Relaxed point defects in Cd4TeSeS2 (I-42m)

Each is one defect in a periodic cell, named by the atoms that it adds and removes. Nearby atoms may have rearranged, and its site needn't be the most stable one. Unless it was free, the lattice is the bulk crystal's, which may come from another functional.

P in place of one S atom (Cd24PS11Se6Te6, charge +1), relaxed in r2SCAN+rVV10:
48
Lattice="3.0449 -9.1346 -6.0521 3.0449 9.1346 -6.0521 9.1346 -3.0449 6.0521" pbc="T T T"
S 6.109 -2.987 -9.142
Cd 7.633 -4.513 -7.797
Cd 7.548 1.265 -7.812
Cd 4.653 -1.487 -7.649
Cd 10.796 -1.507 -7.595
Cd 4.169 5.04 -7.367
Te 8.983 3.029 -6.165
Se 6.315 -6.025 -6.137
Te 3.099 -3.079 -5.987
Te 9.165 -3.046 -6.013
Se 6.108 -0.034 -6.021
Te 3.161 -8.618 -5.586
Cd 4.649 -4.836 -4.477
Cd 10.567 1.527 -4.471
Cd 7.522 4.673 -4.495
Cd 7.581 -7.587 -4.441
Cd 10.644 -4.727 -4.401
Cd 7.513 -1.522 -4.383
Cd 4.726 1.455 -4.37
Cd 4.71 7.643 -4.366
Cd 13.023 -1.31 -4.073
P 3.252 -6.841 -3.694
S 6.05 -3.161 -3.077
S 6.285 -9.22 -2.993
S 9.135 -6.177 -2.991
S 3.056 0.039 -3.017
S 9.098 0.014 -3.037
S 6.156 3.091 -3.049
S 11.992 -3.195 -2.876
Cd 10.354 4.465 -1.787
Cd 7.649 -4.579 -1.668
Cd 4.573 -1.589 -1.749
Cd 10.663 -7.669 -1.597
Cd 10.422 -1.609 -1.612
Cd 7.697 1.627 -1.617
Cd 1.708 1.656 -1.584
Se 3.032 -2.933 -0.054
Te 6.123 -0.02 -0.05
Se 9.077 -9.032 0.02
Se 9.054 -3.108 0.016
Te 12.192 -0.115 -0.03
Se 9.218 3.057 0.045
Cd 10.674 -4.431 1.581
Cd 7.736 -1.522 1.627
Cd 10.665 1.522 1.668
S 9.043 -5.947 2.95
S 6.085 -2.98 2.959
S 9.183 -0.009 3.066

P in place of one S atom (Cd24PS11Se6Te6, charge +3), loosely relaxed in r2SCAN+rVV10:
48
Lattice="3.0449 -9.1346 -6.0521 3.0449 9.1346 -6.0521 9.1346 -3.0449 6.0521" pbc="T T T"
Te 6.069 0.203 -11.898
S 6.049 -3.074 -9.135
Cd 4.432 -1.467 -7.964
P 4.852 2.48 -7.949
Cd 10.983 -1.526 -7.639
Cd 4.908 4.995 -7.498
Cd 8.248 1.008 -7.383
Se 5.712 0.67 -6.805
Te 8.975 -2.927 -6.258
Se 6.182 -6.19 -6.07
Te 3.103 -3.005 -6.058
Te 9.17 3.051 -5.913
Cd 5.203 -4.191 -4.842
Cd 10.41 -4.784 -4.704
Cd 7.643 -7.63 -4.424
Cd 10.921 1.527 -4.358
Cd 4.516 1.563 -4.392
Cd 4.559 7.597 -4.37
Cd 13.285 -1.549 -4.263
Cd 7.591 4.679 -4.313
Cd 7.871 -1.67 -4.108
S 11.786 -3.279 -3.201
S 6.324 -9.334 -3.096
S 9.25 0.058 -3.056
S 6.078 3.039 -3.113
S 9.161 -6.199 -3.02
S 3.067 0.037 -3.024
S 6.173 -3.025 -2.895
Cd 7.701 1.599 -1.755
Cd 4.443 4.417 -1.754
Cd 10.764 -7.725 -1.712
Cd 10.365 -1.836 -1.698
Cd 7.726 -4.682 -1.618
Cd 4.579 -1.429 -1.628
Cd 1.556 1.585 -1.623
Cd 10.8 4.588 -1.529
Te 12.056 -0.109 -0.26
Se 9.123 3.105 -0.156
Se 9.251 -9.055 -0.003
Te 6.24 0.041 -0.034
Se 9.062 -3.182 0.066
Se 3.246 -2.817 0.175
Cd 7.68 -1.611 1.634
Cd 10.452 1.774 1.594
Cd 10.653 -4.489 1.666
S 9.261 -0.028 2.898
S 9.299 -6.071 3.143
S 6.237 -3.114 3.07

P in place of one S atom (Cd24PS11Se6Te6, charge +2, atomic moments summing to 0.5 μB), loosely relaxed in r2SCAN+rVV10:
48
Lattice="3.0449 -9.1346 -6.0521 3.0449 9.1346 -6.0521 9.1346 -3.0449 6.0521" pbc="T T T"
S 6.059 -3.001 -9.165
Cd 7.654 -4.503 -7.889
Cd 4.535 -1.612 -7.676
Cd 4.232 5.151 -7.264
Cd 11.325 -1.857 -7.176
Cd 7.443 1.454 -7.012
Se 6.186 -5.928 -6.274
Te 9.115 -2.988 -6.065
Te 3.118 2.976 -6.086
Te 3.053 -3.156 -5.922
Se 5.914 -0.199 -5.897
Cd 7.554 -7.334 -4.559
Cd 4.388 7.69 -4.527
Cd 4.801 -4.687 -4.399
Cd 10.656 -4.686 -4.439
Cd 10.678 1.32 -4.351
Cd 7.487 4.631 -4.405
Cd 13.762 -1.709 -4.255
Cd 7.563 -1.489 -4.299
Cd 4.615 1.445 -4.297
S 5.36 -8.378 -3.415
P 3.852 -6.874 -3.413
S 9.135 -6.133 -2.99
S 12.135 -3.155 -3
S 6.098 -3.066 -2.96
S 3.005 -0.002 -2.996
S 6.14 3.013 -3.033
S 9.098 -0.02 -2.938
Cd 10.462 4.39 -1.84
Cd 7.738 -4.493 -1.654
Cd 4.508 -1.55 -1.677
Cd 10.602 -1.623 -1.657
Cd 1.615 1.666 -1.664
Cd 10.634 -7.687 -1.622
Cd 7.627 1.556 -1.542
Se 9.15 -3.036 0.001
Se 9.137 3.051 -0.017
Te 6.203 -6.012 0.104
Se 3.072 -2.874 0.12
Te 6.012 -0.016 0.073
Se 9.362 -9.118 0.238
Cd 10.628 -4.47 1.606
Cd 7.733 -1.543 1.618
Cd 10.6 1.549 1.575
S 9.113 -6.099 2.915
S 6.077 -3.019 2.924
S 9.14 0.04 3
Te 8.987 -3.044 5.756

P in place of one S atom (Cd48PS23Se12Te12, charge -1), relaxed in r2SCAN+rVV10:
96
Lattice="-9.1346 -9.1346 -6.0521 9.1346 -9.1346 -6.0521 6.0898 -6.0898 12.1041" pbc="T T T"
Cd -1.543 -16.619 -10.426
P 0.003 -15.226 -9.087
Cd 1.397 -16.762 -7.738
Cd -1.385 -13.689 -7.734
Cd 4.591 -13.651 -7.686
Se 6.077 -12.182 -6.067
Te 3.032 -9.151 -6.064
Te 3.05 -21.308 -6.044
Se 0.022 -18.278 -6.026
Te 3.055 -15.256 -6.029
Te -3.053 -15.191 -6.028
Se -6.1 -12.16 -6.042
Se -0.018 -12.17 -6.021
Te -3.05 -9.121 -6.043
Cd -1.457 -16.802 -4.436
Cd 4.645 -16.807 -4.387
Cd -4.64 -13.622 -4.402
Cd 1.468 -13.646 -4.441
Cd 7.548 -13.606 -4.413
Cd -7.561 -10.67 -4.419
Cd -1.456 -10.708 -4.4
Cd 4.629 -10.726 -4.411
Cd -4.674 -7.531 -4.419
Cd 1.476 -7.544 -4.411
S 6.08 -9.139 -3.051
S 3.058 -18.279 -3.015
S 0.009 -15.227 -3.032
S 6.111 -15.203 -3.026
S -3.043 -12.17 -3.015
S 3.042 -12.187 -3.028
S 9.134 -12.15 -3.028
S -6.08 -9.136 -3.009
S 0.006 -9.114 -3.015
S -3.06 -6.087 -3.03
S 3.062 -6.083 -3.028
Cd -1.575 -13.766 -1.653
Cd 4.516 -19.859 -1.611
Cd 1.596 -16.682 -1.645
Cd 7.686 -16.675 -1.648
Cd 4.504 -13.766 -1.644
Cd -4.503 -10.578 -1.639
Cd 1.599 -10.587 -1.649
Cd 7.683 -10.54 -1.643
Cd -1.595 -7.662 -1.64
Cd 4.549 -7.657 -1.641
Cd 1.605 -4.493 -1.647
Te 0.015 -18.277 0.004
Te 6.126 -18.26 -0.019
Se -3.033 -15.22 -0.002
Se 3.059 -15.233 0.004
Se 9.141 -15.216 -0.002
Te 0.012 -12.177 -0.002
Te 6.099 -12.172 -0.019
Se -3.034 -9.132 0.011
Se 3.059 -9.123 -0.013
Te 0.001 -6.069 -0.002
Cd 1.638 -19.863 1.643
Cd -1.577 -16.687 1.639
Cd 4.513 -16.726 1.638
Cd 10.588 -16.685 1.64
Cd -4.495 -13.764 1.646
Cd 1.599 -13.774 1.64
Cd 7.662 -13.773 1.634
Cd -1.578 -10.594 1.647
Cd 4.521 -10.583 1.625
Cd 1.601 -7.665 1.626
Cd 7.635 -19.92 1.676
Cd 10.59 -10.594 1.661
S 9.146 -18.266 3.002
S 0 -15.219 3.022
S 6.092 -15.242 3.022
S 12.182 -15.227 3.014
S -3.038 -12.177 3.029
S 3.071 -12.179 3.006
S 9.12 -12.193 3.022
S 0.016 -9.121 3.011
S 6.097 -9.129 3.024
S 3.032 -6.077 3.038
S 3.042 -18.262 3.052
Cd 7.538 -16.858 4.406
Cd 1.458 -16.809 4.41
Cd 10.713 -13.65 4.402
Cd -1.457 -13.64 4.431
Cd 4.639 -13.65 4.404
Cd 1.476 -10.72 4.384
Cd 7.554 -10.717 4.409
Cd 4.639 -7.537 4.402
Cd 1.446 -4.607 4.411
Te 15.194 -15.23 6.02
Se 6.095 -12.183 6.047
Se 12.165 -12.201 6.02
Se 0.016 -12.149 6.012
Te 3.052 -9.127 6.041
Cd 4.624 -10.732 7.687
S 6.093 -9.149 9.062
Cd 4.501 -7.688 10.45

P in place of one S atom (Cd48PS23Se12Te12, atomic moments summing to 0.6 μB), relaxed in r2SCAN+rVV10:
96
Lattice="-9.1346 -9.1346 -6.0521 9.1346 -9.1346 -6.0521 6.0898 -6.0898 12.1041" pbc="T T T"
P -0.005 -15.233 -9.073
Cd 1.469 -16.863 -7.796
Cd -1.471 -13.599 -7.805
Cd 4.627 -13.65 -7.674
Se 0.019 -18.271 -6.065
Te 3.012 -15.252 -6.076
Te -3.019 -15.203 -6.088
Se -0.031 -12.185 -6.071
Se 6.094 -12.196 -6.04
Te 3.036 -9.135 -6.044
Te 9.109 -9.115 -6.015
Cd 4.609 -16.815 -4.416
Cd 7.543 -13.655 -4.395
Cd 1.428 -13.646 -4.44
Cd 4.598 -10.758 -4.421
Cd -1.464 -10.723 -4.41
Cd -4.634 -7.548 -4.411
Cd 1.455 -7.546 -4.403
Cd 7.505 -7.57 -4.298
S 3.048 -18.28 -3.009
S -0.007 -15.237 -3.034
S 6.073 -15.243 -3.018
S -3.038 -12.198 -3.031
S 3.012 -12.206 -3.034
S 9.129 -12.186 -3.023
S -6.044 -9.193 -3.041
S 6.038 -9.199 -3.005
S -0.004 -9.138 -3.024
S -3.049 -6.093 -3.019
S 3.049 -6.095 -3.021
Cd 4.495 -19.866 -1.608
Cd 1.579 -16.686 -1.642
Cd 7.657 -16.702 -1.622
Cd -1.582 -13.779 -1.641
Cd 4.487 -13.772 -1.645
Cd -4.481 -10.629 -1.621
Cd 1.583 -10.597 -1.641
Cd 7.677 -10.606 -1.624
Cd -1.591 -7.682 -1.637
Cd 4.506 -7.68 -1.626
Cd 1.586 -4.511 -1.643
Te 6.106 -18.3 0.041
Se 3.037 -15.229 0
Se 9.127 -15.226 -0.006
Te -0.007 -12.178 0.004
Te 6.08 -12.197 0.005
Te 12.171 -12.192 0.011
Se -3.05 -9.135 0.007
Se 3.038 -9.138 0.006
Te -0.002 -6.094 0.004
Se 3.036 -3.051 0
Cd 4.504 -16.682 1.631
Cd 10.613 -16.657 1.631
Cd 1.582 -13.768 1.645
Cd 7.677 -13.771 1.647
Cd 4.501 -10.595 1.641
Cd 10.59 -10.591 1.647
Cd 1.581 -7.683 1.649
Cd 7.675 -7.679 1.613
Cd 4.51 -4.513 1.625
Cd 1.571 -1.593 1.631
Cd -4.494 -13.763 1.651
Cd -1.591 -10.591 1.651
Cd 7.719 -19.85 1.758
S 2.988 -18.221 3.011
S -0.024 -15.202 3.035
S 6.085 -15.225 3.025
S 12.189 -15.216 3.038
S -3.048 -12.171 3.04
S 3.041 -12.178 3.029
S 9.133 -12.181 3.031
S -0.005 -9.136 3.039
S 6.093 -9.132 3.013
S 3.053 -6.095 3.019
S 9.179 -18.22 3.052
Cd 1.425 -16.784 4.427
Cd 7.534 -16.809 4.423
Cd -1.467 -13.622 4.444
Cd 4.632 -13.634 4.411
Cd 10.718 -13.639 4.42
Cd 1.457 -10.723 4.422
Cd 7.544 -10.72 4.409
Cd 4.64 -7.549 4.408
Cd 1.459 -4.64 4.404
Te 3.046 -15.217 6.052
Se -0.007 -12.157 6.078
Se 6.089 -12.177 6.056
Se 12.18 -12.208 6.078
Te 3.052 -9.131 6.054
Te 9.127 -9.135 6.053
Se 6.089 -6.09 6.056
Cd 4.63 -10.724 7.703
Cd 10.718 -10.727 7.686
Cd 7.545 -7.547 7.7
S 6.087 -9.132 9.089
Cd 4.501 -7.677 10.478
